Relaxed structures: Y2Zr2Rh3

Biaxial strain was applied to Y2Zr2Rh3 in the (0001) plane. Positive strain is tensile. Indices refer to the conventional cell of the ordered crystal (R-3m). The atoms and the rest of the lattice relaxed, so that the only stress is the imposed one.

Y2Zr2Rh3 (R-3m), -1% biaxial strain in the (0001) plane, relaxed in r2SCAN (VASP):
{"group": "R-3m", "cell": {"a": 4.55, "c": 24.907}, "sites": [["Rh", "3a", 0, 0, 0], ["Rh", "6c", 0, 0, 0.261], ["Y", "6c", 0, 0, 0.1232], ["Zr", "6c", 0, 0, 0.3742]]}

Y2Zr2Rh3 (R-3m), -1% biaxial strain in the (0001) plane, relaxed in PBEsol (Quantum ESPRESSO):
{"group": "R-3m", "cell": {"a": 4.507, "c": 24.576}, "sites": [["Rh", "3a", 0, 0, 0], ["Rh", "6c", 0, 0, 0.2607], ["Y", "6c", 0, 0, 0.1239], ["Zr", "6c", 0, 0, 0.3746]]}

Y2Zr2Rh3 (R-3m), -0.5% biaxial strain in the (0001) plane, relaxed in r2SCAN (VASP):
{"group": "R-3m", "cell": {"a": 4.573, "c": 24.694}, "sites": [["Rh", "3a", 0, 0, 0], ["Rh", "6c", 0, 0, 0.2608], ["Y", "6c", 0, 0, 0.1233], ["Zr", "6c", 0, 0, 0.3743]]}

Y2Zr2Rh3 (R-3m), -0.5% biaxial strain in the (0001) plane, relaxed in PBEsol (Quantum ESPRESSO):
{"group": "R-3m", "cell": {"a": 4.53, "c": 24.353}, "sites": [["Rh", "3a", 0, 0, 0], ["Rh", "6c", 0, 0, 0.2604], ["Y", "6c", 0, 0, 0.124], ["Zr", "6c", 0, 0, 0.3746]]}

Y2Zr2Rh3 (R-3m), +0.5% biaxial strain in the (0001) plane, relaxed in r2SCAN (VASP):
{"group": "R-3m", "cell": {"a": 4.619, "c": 24.299}, "sites": [["Rh", "3a", 0, 0, 0], ["Rh", "6c", 0, 0, 0.2605], ["Y", "6c", 0, 0, 0.1236], ["Zr", "6c", 0, 0, 0.3744]]}

Y2Zr2Rh3 (R-3m), +0.5% biaxial strain in the (0001) plane, relaxed in PBEsol (Quantum ESPRESSO):
{"group": "R-3m", "cell": {"a": 4.575, "c": 23.959}, "sites": [["Rh", "3a", 0, 0, 0], ["Rh", "6c", 0, 0, 0.2601], ["Y", "6c", 0, 0, 0.1243], ["Zr", "6c", 0, 0, 0.3748]]}

Y2Zr2Rh3 (R-3m), +1% biaxial strain in the (0001) plane, relaxed in r2SCAN (VASP):
{"group": "R-3m", "cell": {"a": 4.642, "c": 24.125}, "sites": [["Rh", "3a", 0, 0, 0], ["Rh", "6c", 0, 0, 0.2604], ["Y", "6c", 0, 0, 0.1237], ["Zr", "6c", 0, 0, 0.3745]]}

Y2Zr2Rh3 (R-3m), +1% biaxial strain in the (0001) plane, relaxed in PBEsol (Quantum ESPRESSO):
{"group": "R-3m", "cell": {"a": 4.598, "c": 23.781}, "sites": [["Rh", "3a", 0, 0, 0], ["Rh", "6c", 0, 0, 0.26], ["Y", "6c", 0, 0, 0.1244], ["Zr", "6c", 0, 0, 0.3749]]}

Y2Zr2Rh3 (R-3m), +1% biaxial strain in the (0001) plane, other dimensions held, relaxed in r2SCAN (VASP):
{"group": "R-3m", "cell": {"a": 4.642, "c": 24.491}, "sites": [["Rh", "3a", 0, 0, 0], ["Rh", "6c", 0, 0, 0.2612], ["Y", "6c", 0, 0, 0.1227], ["Zr", "6c", 0, 0, 0.3739]]}

Y2Zr2Rh3 (R-3m), +1% biaxial strain in the (0001) plane, other dimensions held, relaxed in PBEsol (Quantum ESPRESSO):
{"group": "R-3m", "cell": {"a": 4.598, "c": 24.146}, "sites": [["Rh", "3a", 0, 0, 0], ["Rh", "6c", 0, 0, 0.2607], ["Y", "6c", 0, 0, 0.1234], ["Zr", "6c", 0, 0, 0.3743]]}
